Relaxed structures: Fm-3m Al(111) on Pm-3m LaB6(111)

13 cells of Al(111) on 3 of LaB6(111), with [13-4] along [1-21]; the film is strained by +0.2% and +0.2% in the plane and +0.0% along its normal. The learned potential PET-MAD placed the film on the substrate, for up to three pairs of terminations. DFT then relaxed up to 6 Å on each side of the interface, with the rest of the substrate held and the rest of the film rigid, and the same atoms of each slab alone.

The interface (Al78B90La15), relaxed in r2SCAN+rVV10:
183
Lattice="0 10.16 0 -8.7988 -5.08 0 0 0 38.4" pbc="T T F"
B -5.863 -0.931 7.256
B -6.671 0.463 7.26
B -5.057 0.465 7.255
B -0.805 0.463 7.26
B -8.796 4.149 7.256
B -2.93 4.149 7.256
B -7.99 5.545 7.255
B -3.738 5.543 7.26
B -2.124 5.545 7.255
La -2.94 -1.696 7.665
La -5.873 3.384 7.665
La -0.007 3.385 7.665
B -6.727 -3.883 7.986
B -5.865 -2.394 7.982
B -7.935 1.196 7.987
B -3.794 1.197 7.986
B -2.069 1.196 7.987
B -8.798 2.686 7.982
B -2.932 2.686 7.982
B -5.002 6.276 7.987
B -0.861 6.277 7.986
B -6.735 -2.884 9.465
B -4.998 -2.885 9.467
B -2.933 0.692 9.469
B -7.931 2.195 9.467
B -3.802 2.196 9.465
B -2.065 2.195 9.467
B -5.866 5.772 9.469
B 0 5.772 9.469
B -0.869 7.276 9.465
La -5.863 -0.006 10.023
La -8.796 5.074 10.023
La -2.93 5.074 10.023
B -7.92 -2.2 10.442
B -3.814 -2.2 10.443
B -2.935 -0.676 10.444
B -6.747 2.88 10.443
B -4.987 2.88 10.442
B -0.881 2.88 10.443
B -5.868 4.404 10.444
B -0.002 4.404 10.444
B -2.054 7.96 10.442
B -7.918 -1.185 11.887
B -3.813 -1.185 11.887
B -2.052 -1.185 11.887
B -5.866 2.37 11.887
B 0 2.37 11.887
B -6.746 3.895 11.887
B -4.985 3.895 11.887
B -0.88 3.895 11.887
B -2.933 7.45 11.887
La -5.866 -3.387 12.366
La -2.933 1.693 12.366
La 0 6.773 12.366
B -6.749 -0.5 12.848
B -7.928 4.565 12.846
B -2.925 6.094 12.848
B -4.987 -0.5 12.853
B -5.869 1.023 12.858
B -0.006 1.014 12.856
B -3.807 4.568 12.854
B -2.047 4.572 12.857
B -0.885 9.646 12.857
B -5.875 -1.014 14.277
B -6.759 0.511 14.29
B -4.992 0.512 14.299
B -0.882 0.501 14.298
B -8.793 4.053 14.292
B -2.923 4.067 14.299
B -7.915 5.578 14.277
B -3.806 5.596 14.275
B -2.043 5.598 14.291
La -5.871 3.4 14.848
La -8.797 -1.687 14.86
La -2.945 -1.691 14.855
B -5.882 -2.374 15.229
B -6.732 6.246 15.23
B -4.981 6.284 15.224
B -7.927 1.181 15.283
B -3.823 1.187 15.282
B -2.053 1.175 15.28
B -8.783 2.712 15.287
B -2.922 2.716 15.282
B -0.882 6.277 15.286
B -6.76 -2.898 16.674
B -4.994 -2.86 16.676
B -2.944 0.652 16.711
B -3.831 2.224 16.703
B -2.024 2.203 16.707
B -0.008 5.742 16.749
B -5.838 5.75 16.674
B -0.887 7.304 16.748
B -7.895 2.201 16.751
La -5.97 -0.053 17.024
La -8.7 5.014 17.027
La -2.927 5.194 17.02
B -7.932 -2.251 17.675
B -3.845 -2.176 17.677
B -8.776 -0.723 17.748
B -5.808 4.419 17.687
B -3.011 -0.667 17.771
B -0.853 2.817 17.762
B -6.703 2.91 17.757
B -4.94 2.931 17.764
B -2.104 7.972 17.75
Al -2.93 1.692 18.882
Al -6.817 -2.126 19.688
Al -1.767 -0.797 19.657
Al -4.507 -0.51 19.669
Al -7.917 0.393 19.713
Al -0.239 1.438 19.655
Al -5.672 1.927 19.659
Al -8.113 3.094 19.721
Al -1.352 3.948 19.653
Al -4.051 4.153 19.667
Al -6.493 5.308 19.683
Al -1.561 6.669 19.706
Al -4.3 6.955 19.682
Al -8.558 -2.564 21.995
Al -3.762 -1.492 21.975
Al -6.522 -0.68 21.985
Al -1.76 0.569 22
Al -4.461 1.218 21.993
Al -7.195 2.003 22.045
Al -2.544 3.228 21.977
Al -5.247 3.972 21.991
Al -7.882 4.798 21.995
Al -0.506 5.189 22.031
Al -3.162 5.962 21.978
Al -5.857 6.742 22.027
Al -1.078 7.97 22.041
Al -7.427 -3.816 24.309
Al -5.396 -1.863 24.309
Al -8.104 -1.081 24.309
Al -3.366 0.091 24.309
Al -6.073 0.873 24.309
Al -8.78 1.654 24.309
Al -1.335 2.045 24.309
Al -4.043 2.827 24.309
Al -6.75 3.608 24.309
Al -2.012 4.78 24.309
Al -4.719 5.562 24.309
Al -2.689 7.516 24.309
Al -0.658 9.47 24.309
Al -6.976 -2.253 26.605
Al -2.238 -1.081 26.605
Al -4.945 -0.299 26.605
Al -7.652 0.482 26.605
Al -0.207 0.873 26.605
Al -2.914 1.654 26.605
Al -5.622 2.436 26.605
Al -8.329 3.217 26.605
Al -0.884 3.608 26.605
Al -3.591 4.39 26.605
Al -6.299 5.171 26.605
Al -1.561 6.344 26.605
Al -4.268 7.125 26.605
Al -8.554 -2.647 28.898
Al -3.816 -1.474 28.898
Al -6.523 -0.693 28.898
Al -1.785 0.479 28.898
Al -4.493 1.261 28.898
Al -7.2 2.042 28.898
Al -2.462 3.215 28.898
Al -5.169 3.996 28.898
Al -7.877 4.778 28.898
Al -0.432 5.169 28.898
Al -3.139 5.95 28.898
Al -5.846 6.732 28.898
Al -1.109 7.904 28.898
Al -7.431 -3.82 31.214
Al -5.4 -1.866 31.214
Al -8.107 -1.084 31.214
Al -3.37 0.088 31.214
Al -6.077 0.869 31.214
Al -8.784 1.651 31.214
Al -1.339 2.042 31.214
Al -4.046 2.823 31.214
Al -6.754 3.605 31.214
Al -2.016 4.777 31.214
Al -4.723 5.559 31.214
Al -2.693 7.513 31.214
Al -0.662 9.466 31.214

The strained slab of Fm-3m Al(111) alone (Al78), relaxed in r2SCAN+rVV10:
78
Lattice="0 10.16 0 -8.7988 -5.08 0 0 0 25.6" pbc="T T F"
Al -7.001 -2.208 7.056
Al -2.263 -1.036 7.056
Al -4.97 -0.254 7.056
Al -7.677 0.527 7.056
Al -0.232 0.918 7.056
Al -2.94 1.699 7.056
Al -5.647 2.481 7.056
Al -8.354 3.263 7.056
Al -0.909 3.653 7.056
Al -3.616 4.435 7.056
Al -6.324 5.216 7.056
Al -1.586 6.389 7.056
Al -4.293 7.17 7.056
Al -8.57 -2.605 9.381
Al -3.832 -1.433 9.381
Al -6.54 -0.652 9.381
Al -1.802 0.521 9.381
Al -4.509 1.302 9.381
Al -7.217 2.084 9.381
Al -2.479 3.256 9.381
Al -5.186 4.038 9.381
Al -7.893 4.819 9.381
Al -0.448 5.21 9.381
Al -3.156 5.992 9.381
Al -5.863 6.773 9.381
Al -1.125 7.945 9.381
Al -7.446 -3.769 11.652
Al -5.415 -1.816 11.652
Al -8.123 -1.034 11.652
Al -3.385 0.138 11.652
Al -6.092 0.92 11.652
Al -1.355 2.092 11.652
Al -4.062 2.874 11.652
Al -6.769 3.655 11.652
Al -2.031 4.828 11.652
Al -4.739 5.609 11.652
Al -0.001 6.781 11.652
Al -2.708 7.563 11.652
Al -0.678 9.517 11.652
Al -6.995 -2.206 13.948
Al -2.257 -1.034 13.948
Al -4.964 -0.253 13.948
Al -7.672 0.529 13.948
Al -0.226 0.92 13.948
Al -2.934 1.701 13.948
Al -5.641 2.483 13.948
Al -8.348 3.264 13.948
Al -0.903 3.655 13.948
Al -3.611 4.437 13.948
Al -6.318 5.218 13.948
Al -1.58 6.391 13.948
Al -4.287 7.172 13.948
Al -5.865 -3.381 16.241
Al -8.573 -2.6 16.241
Al -3.835 -1.427 16.241
Al -6.542 -0.646 16.241
Al -1.804 0.526 16.241
Al -4.512 1.308 16.241
Al -7.219 2.089 16.241
Al -2.481 3.262 16.241
Al -5.189 4.043 16.241
Al -7.896 4.825 16.241
Al -0.451 5.216 16.241
Al -3.158 5.997 16.241
Al -1.128 7.951 16.241
Al -7.45 -3.773 18.556
Al -5.419 -1.819 18.556
Al -8.127 -1.037 18.556
Al -3.389 0.135 18.556
Al -6.096 0.917 18.556
Al -1.358 2.089 18.556
Al -4.066 2.87 18.556
Al -6.773 3.652 18.556
Al -2.035 4.824 18.556
Al -4.742 5.606 18.556
Al -0.005 6.778 18.556
Al -2.712 7.56 18.556
Al -0.681 9.514 18.556
